Relaxed surfaces of GdRu2Si (Cmcm)

Miller indices refer to the conventional cell with roughly a = 4.2 Å, b = 16.1 Å, c = 4.3 Å. A slab's termination, or an adsorbate's site, needn't be the most stable one. Unless it was free, the lattice is the bulk crystal's, which may come from another functional.

A (010) slab (4 Gd, 8 Ru and 4 Si atoms), relaxed in r2SCAN with the first 7 atoms held:
16
Lattice="4.2584 0 0 0 4.2381 0 0 0 30.1019" pbc="T T F"
Ru 0 3.179 12.286
Ru 0 1.06 13.245
Gd 2.129 3.179 14.44
Si 0 1.06 15.662
Ru 0 3.179 16.747
Ru 2.129 1.06 16.756
Si 2.129 3.179 17.841
Si 2.129 1.06 7.835
Ru 0 1.06 8.774
Ru 2.129 3.179 8.77
Si 0 3.179 9.845
Gd 2.129 1.06 11.089
Gd 0 1.06 19.045
Ru 2.129 3.179 20.295
Ru 2.129 1.06 21.275
Gd 0 3.179 22.188

A (010) slab (8 Gd, 16 Ru and 8 Si atoms, net moment 0.4 μB), relaxed in r2SCAN with the first 16 atoms held:
32
Lattice="4.2381 0 0 0 8.5168 0 0 0 31.3235" pbc="T T F"
Si 3.179 0 12.261
Si 3.179 4.258 12.261
Ru 1.06 0 13.346
Ru 1.06 4.258 13.346
Ru 3.179 2.129 13.355
Ru 3.179 6.388 13.355
Si 1.06 2.129 14.44
Si 1.06 6.388 14.44
Gd 3.179 0 15.662
Gd 3.179 4.258 15.662
Ru 1.06 2.129 16.856
Ru 1.06 6.388 16.856
Ru 3.179 2.129 17.816
Ru 3.179 6.388 17.816
Gd 1.06 0 19.011
Gd 1.06 4.258 19.011
Gd 3.179 6.388 8.211
Ru 1.06 0.537 8.851
Ru 1.06 3.722 8.851
Ru 3.179 0.132 9.777
Ru 3.179 4.127 9.777
Gd 1.06 6.388 11.054
Gd 1.06 2.129 11.157
Si 3.179 2.129 20.193
Si 3.179 6.388 20.244
Ru 1.06 6.388 21.326
Ru 3.179 0.021 21.353
Ru 1.06 2.129 21.372
Ru 3.179 4.237 21.353
Si 1.06 4.306 22.383
Si 1.06 8.469 22.383
Gd 3.179 2.129 23.279

A (110) slab (12 Gd, 24 Ru and 12 Si atoms), relaxed in r2SCAN:
48
Lattice="4.2381 0 0 0 16.5024 0 0 0 26.8584" pbc="T T F"
Gd 3.179 6.397 7.956
Gd 3.179 14.648 7.956
Ru 1.06 4.323 8.44
Ru 1.06 12.575 8.44
Si 3.179 3.281 8.638
Si 3.179 11.532 8.638
Ru 3.179 0.975 9.093
Ru 3.179 9.226 9.093
Ru 1.06 0.016 9.251
Ru 1.06 8.268 9.251
Si 1.06 6.022 10.117
Si 1.06 14.274 10.117
Ru 3.179 4.906 10.419
Ru 3.179 13.157 10.419
Gd 1.06 2.608 10.909
Gd 1.06 10.859 10.909
Gd 3.179 7.754 11.697
Gd 3.179 16.005 11.697
Ru 1.06 5.447 12.416
Ru 1.06 13.698 12.416
Si 3.179 4.426 12.77
Si 3.179 12.677 12.77
Ru 3.179 2.105 13.287
Ru 3.179 10.356 13.287
Ru 1.06 1.192 13.571
Ru 1.06 9.443 13.571
Si 1.06 7.122 14.088
Si 1.06 15.373 14.088
Ru 3.179 6.101 14.442
Ru 3.179 14.352 14.442
Gd 1.06 3.794 15.161
Gd 1.06 12.045 15.161
Gd 3.179 0.689 15.95
Gd 3.179 8.94 15.95
Ru 1.06 6.642 16.439
Ru 1.06 14.893 16.439
Si 3.179 5.526 16.741
Si 3.179 13.777 16.741
Ru 3.179 3.28 17.607
Ru 3.179 11.531 17.607
Ru 1.06 2.321 17.765
Ru 1.06 10.573 17.765
Si 1.06 0.015 18.22
Si 1.06 8.267 18.22
Ru 3.179 7.225 18.418
Ru 3.179 15.476 18.418
Gd 1.06 5.151 18.903
Gd 1.06 13.402 18.903

A (150) slab (20 Gd, 40 Ru and 20 Si atoms), relaxed in r2SCAN:
80
Lattice="4.2381 0 0 0 26.5998 0 0 0 26.8586" pbc="T T F"
Ru 3.179 2.244 7.832
Ru 1.06 7.864 7.823
Ru 3.179 15.544 7.832
Ru 1.06 21.164 7.823
Si 1.06 10.151 8.152
Si 1.06 23.45 8.152
Gd 1.06 4.761 8.425
Gd 1.06 18.061 8.425
Si 3.179 7.182 8.638
Gd 3.179 12.719 8.568
Si 3.179 20.482 8.638
Gd 3.179 26.019 8.568
Ru 1.06 1.79 8.702
Ru 1.06 15.09 8.702
Ru 3.179 9.579 8.959
Ru 3.179 22.879 8.959
Ru 1.06 11.281 10.212
Ru 1.06 24.581 10.212
Ru 3.179 5.707 10.502
Ru 3.179 19.007 10.502
Si 1.06 0.35 10.658
Si 1.06 13.65 10.658
Gd 3.179 2.68 10.842
Gd 1.06 8.143 10.774
Gd 3.179 15.98 10.842
Gd 1.06 21.443 10.774
Si 3.179 10.576 11.114
Si 3.179 23.876 11.114
Ru 1.06 5.132 11.27
Ru 1.06 18.432 11.27
Ru 3.179 12.946 11.522
Ru 3.179 26.246 11.522
Ru 1.06 1.338 12.814
Ru 1.06 14.638 12.814
Ru 3.179 9.157 13.056
Ru 3.179 22.457 13.056
Si 1.06 3.681 13.178
Si 1.06 16.981 13.178
Gd 1.06 11.558 13.355
Gd 1.06 24.858 13.355
Gd 3.179 6.155 13.504
Gd 3.179 19.455 13.504
Si 3.179 0.732 13.68
Si 3.179 14.032 13.68
Ru 1.06 8.556 13.803
Ru 1.06 21.856 13.803
Ru 3.179 3.076 14.044
Ru 3.179 16.376 14.044
Ru 1.06 4.767 15.337
Ru 1.06 18.067 15.337
Ru 3.179 12.581 15.589
Ru 3.179 25.881 15.589
Si 1.06 7.137 15.744
Si 1.06 20.437 15.744
Gd 1.06 1.733 16.017
Gd 1.06 15.033 16.017
Gd 3.179 9.57 16.085
Gd 3.179 22.87 16.085
Si 3.179 4.063 16.201
Si 3.179 17.363 16.201
Ru 1.06 12.006 16.356
Ru 1.06 25.306 16.356
Ru 3.179 6.432 16.646
Ru 3.179 19.732 16.646
Ru 1.06 8.134 17.899
Ru 1.06 21.434 17.899
Ru 3.179 2.623 18.157
Si 1.06 10.531 18.221
Ru 3.179 15.923 18.157
Si 1.06 23.831 18.221
Gd 1.06 4.995 18.29
Gd 1.06 18.294 18.29
Gd 3.179 12.952 18.434
Gd 3.179 26.252 18.434
Si 3.179 7.563 18.707
Si 3.179 20.862 18.707
Ru 1.06 2.169 19.026
Ru 3.179 9.849 19.036
Ru 1.06 15.469 19.026
Ru 3.179 23.149 19.036

A (130) slab (16 Gd, 32 Ru and 16 Si atoms, net moment 0.2 μB), relaxed in r2SCAN:
64
Lattice="4.2381 0 0 0 20.4304 0 0 0 29.9018" pbc="T T F"
Ru 3.179 1.555 7.911
Gd 3.179 19.173 8.069
Ru 1.06 0.932 8.672
Gd 1.06 3.906 9.102
Ru 1.06 7.082 9.279
Ru 1.06 17.319 9.296
Si 3.179 6.214 9.88
Si 3.179 16.446 9.883
Si 1.06 9.212 10.161
Si 1.06 19.491 10.218
Ru 3.179 8.459 10.808
Gd 3.179 1.306 10.944
Ru 3.179 18.615 10.907
Gd 3.179 11.514 11.107
Ru 3.179 4.327 11.325
Ru 3.179 14.56 11.258
Ru 1.06 13.752 11.767
Ru 1.06 3.577 11.927
Gd 1.06 6.631 12.185
Gd 1.06 16.732 12.286
Ru 1.06 9.816 12.436
Ru 1.06 19.92 12.536
Si 3.179 8.938 13.146
Si 3.179 19.1 13.248
Si 1.06 1.692 13.431
Si 1.06 12.02 13.416
Ru 3.179 0.875 14.144
Ru 3.179 11.13 14.104
Gd 3.179 14.198 14.248
Gd 3.179 4.024 14.326
Ru 3.179 7.069 14.625
Ru 3.179 17.194 14.68
Ru 1.06 6.336 15.222
Ru 1.06 16.46 15.277
Gd 1.06 19.505 15.576
Gd 1.06 9.331 15.654
Ru 1.06 2.223 15.758
Ru 1.06 12.399 15.798
Si 3.179 1.406 16.471
Si 3.179 11.509 16.486
Si 1.06 4.429 16.654
Si 1.06 14.591 16.756
Ru 3.179 3.61 17.366
Ru 3.179 13.713 17.466
Gd 3.179 6.798 17.616
Gd 3.179 16.899 17.717
Ru 3.179 19.952 17.975
Ru 3.179 9.777 18.135
Ru 1.06 8.97 18.643
Ru 1.06 19.203 18.577
Gd 1.06 12.015 18.795
Gd 1.06 1.793 18.957
Ru 1.06 4.914 18.995
Ru 1.06 15.071 19.094
Si 3.179 4.038 19.684
Si 3.179 14.317 19.74
Si 1.06 7.084 20.019
Si 1.06 17.316 20.022
Ru 3.179 6.21 20.606
Ru 3.179 16.447 20.623
Gd 3.179 19.624 20.8
Ru 3.179 2.167 21.23
Gd 1.06 4.356 21.833
Ru 1.06 1.544 21.99

A (131) slab (16 Gd, 32 Ru and 16 Si atoms), relaxed in r2SCAN:
64
Lattice="6.0079 0 0 -3.0471 18.3142 0 0 0 24.7679" pbc="T T F"
Si 0.7 4.629 7.946
Si 2.18 13.786 7.946
Ru 2.151 8.556 7.997
Ru -2.377 17.713 7.997
Ru 2.297 2.979 8.515
Ru 5.136 2.966 8.513
Gd 3.641 5.775 8.486
Ru 0.609 12.123 8.513
Ru 3.777 12.136 8.515
Gd -0.886 14.932 8.486
Ru 0.735 6.841 8.734
Ru 2.215 15.998 8.734
Gd 3.633 0.256 8.755
Gd -0.895 9.413 8.755
Si 0.708 1.35 9.266
Si 2.188 10.507 9.266
Si 3.742 3.332 10.36
Si -0.786 12.489 10.36
Ru -0.689 6.963 10.601
Ru 0.792 16.12 10.601
Gd 0.758 4.325 10.898
Gd 2.238 13.482 10.898
Ru 2.256 1.616 11.109
Ru 5.258 1.633 11.119
Gd 2.264 8.042 11.092
Ru 0.73 10.79 11.119
Ru 3.737 10.773 11.109
Gd -2.264 17.2 11.092
Ru 3.818 5.415 11.539
Ru -0.709 14.572 11.539
Si -0.748 9.068 11.815
Si 0.732 18.225 11.815
Si 0.777 1.856 12.953
Si 2.258 11.013 12.953
Ru 2.218 5.508 13.229
Ru -2.309 14.665 13.229
Ru 5.307 0.133 13.649
Ru 0.779 9.29 13.649
Ru 2.3 0.15 13.659
Gd 3.773 2.881 13.676
Ru 3.781 9.307 13.659
Gd -0.755 12.038 13.676
Gd -0.729 6.598 13.87
Gd 0.751 15.755 13.87
Ru 0.717 3.96 14.167
Ru 2.198 13.117 14.167
Si 2.295 7.592 14.408
Si -2.232 16.749 14.408
Si 3.848 0.416 15.502
Si -0.679 9.573 15.502
Gd 0.923 1.511 16.012
Ru 5.302 4.082 16.034
Gd 2.404 10.668 16.012
Ru 0.775 13.24 16.034
Gd 2.395 5.149 16.282
Ru 3.74 7.945 16.253
Ru 0.9 7.958 16.255
Gd -2.132 14.306 16.282
Ru -0.788 17.102 16.253
Ru 2.381 17.115 16.255
Ru 3.886 2.368 16.771
Si -0.671 6.294 16.822
Ru -0.641 11.525 16.771
Si 0.809 15.452 16.822

A (151) slab (20 Gd, 40 Ru and 20 Si atoms), relaxed in r2SCAN with the first 28 atoms held:
80
Lattice="6.0079 0 0 -3.0759 21.904 0 0 0 25.9286" pbc="T T F"
Ru 5.289 1.517 11.244
Ru 3.751 12.469 11.244
Ru 2.257 10.741 11.679
Ru 0.719 21.693 11.679
Gd 2.285 2.387 12.063
Gd 0.747 13.339 12.063
Si -0.733 6.922 12.209
Si -2.271 17.874 12.209
Ru 0.776 5.096 12.552
Ru 3.78 5.102 12.558
Ru -0.762 16.048 12.552
Ru 2.242 16.054 12.558
Si 5.289 3.276 12.901
Si 3.751 14.228 12.901
Gd 2.271 7.811 13.046
Gd 0.733 18.763 13.046
Ru 0.762 10.409 13.43
Ru -0.776 21.361 13.43
Ru -0.733 8.681 13.866
Ru -2.271 19.633 13.866
Gd 5.304 0.327 14.25
Gd 3.766 11.279 14.25
Si 2.285 4.862 14.395
Si 0.747 15.814 14.395
Ru 0.791 3.043 14.744
Ru 3.795 3.036 14.738
Ru -0.747 13.995 14.744
Ru 2.257 13.988 14.738
Gd 2.214 6.633 7.907
Gd 0.676 17.585 7.907
Si 0.711 0.04 8.046
Si -0.827 10.992 8.046
Ru 0.722 9.19 8.27
Ru 3.69 9.173 8.265
Ru -0.816 20.142 8.27
Ru 2.152 20.125 8.265
Si -0.786 7.453 8.558
Si -2.324 18.405 8.558
Gd 3.683 0.92 8.831
Gd 2.145 11.872 8.831
Ru 2.211 3.742 8.944
Ru 0.673 14.694 8.944
Ru 0.763 1.922 9.45
Ru -0.775 12.874 9.45
Gd 5.145 4.387 9.897
Gd 3.607 15.339 9.897
Si 2.223 8.962 10.086
Si 0.685 19.914 10.086
Ru 0.73 7.078 10.338
Ru -0.808 18.03 10.338
Ru 3.741 7.076 10.351
Ru 2.203 18.028 10.351
Si 2.247 5.227 10.712
Si 0.709 16.179 10.712
Gd -0.76 9.842 10.842
Gd -2.298 20.794 10.842
Gd -0.506 5.828 15.04
Gd -2.044 16.78 15.04
Si 2.315 1.193 15.05
Si 0.777 12.145 15.05
Ru 3.837 8.301 15.716
Ru 2.299 19.253 15.716
Ru 2.63 6.288 16.335
Gd 0.905 9.197 16.34
Ru 1.092 17.24 16.335
Gd -0.633 20.149 16.34
Si 5.221 2.84 16.609
Si 3.683 13.792 16.609
Ru 3.731 1.025 16.912
Ru 0.831 1.082 16.868
Ru -0.707 12.034 16.868
Ru 2.193 11.977 16.912
Si 3.79 10.241 17.047
Si 2.252 21.193 17.047
Gd 2.029 3.607 17.431
Ru 4.621 5.024 17.377
Gd 0.491 14.559 17.431
Ru 3.083 15.976 17.377
Ru 0.667 6.259 17.64
Ru -0.871 17.211 17.64

A (100) slab (12 Gd, 24 Ru and 12 Si atoms, net moment 0.8 μB), relaxed in r2SCAN:
48
Lattice="4.2381 0 0 0 15.9435 0 0 0 26.026" pbc="T T F"
Ru 3.179 7.511 7.35
Ru 1.06 8.402 7.731
Ru 1.06 4.206 7.84
Si 3.179 5.257 7.823
Si 1.06 10.709 7.753
Ru 3.179 11.762 7.822
Gd 3.179 2.041 7.857
Gd 1.06 13.896 7.856
Ru 3.179 15.448 9.549
Ru 1.06 0.505 9.558
Si 1.06 2.938 9.849
Gd 1.06 6.405 9.825
Gd 3.179 9.52 9.778
Si 3.179 13 9.84
Ru 3.179 4.069 9.898
Ru 1.06 11.87 9.887
Gd 3.179 1.63 11.823
Gd 1.06 14.289 11.813
Ru 1.06 4.039 11.947
Ru 3.179 11.907 11.943
Si 3.179 5.136 12.045
Ru 3.179 7.509 12.035
Ru 1.06 8.46 12.018
Si 1.06 10.828 12.04
Ru 1.06 0.463 13.991
Si 1.06 2.836 13.981
Si 3.179 13.087 13.987
Ru 3.179 15.455 14.008
Ru 3.179 3.933 14.079
Ru 1.06 12.009 14.083
Gd 1.06 6.341 14.203
Gd 3.179 9.626 14.213
Ru 1.06 3.902 16.128
Ru 3.179 12.045 16.139
Gd 3.179 1.567 16.201
Si 3.179 5.034 16.177
Si 1.06 10.915 16.186
Gd 1.06 14.395 16.248
Ru 3.179 7.467 16.468
Ru 1.06 8.467 16.477
Si 1.06 2.715 18.203
Ru 3.179 3.766 18.186
Gd 1.06 5.93 18.169
Gd 3.179 10.019 18.171
Ru 1.06 12.153 18.204
Si 3.179 13.206 18.273
Ru 3.179 15.513 18.295
Ru 1.06 0.461 18.676
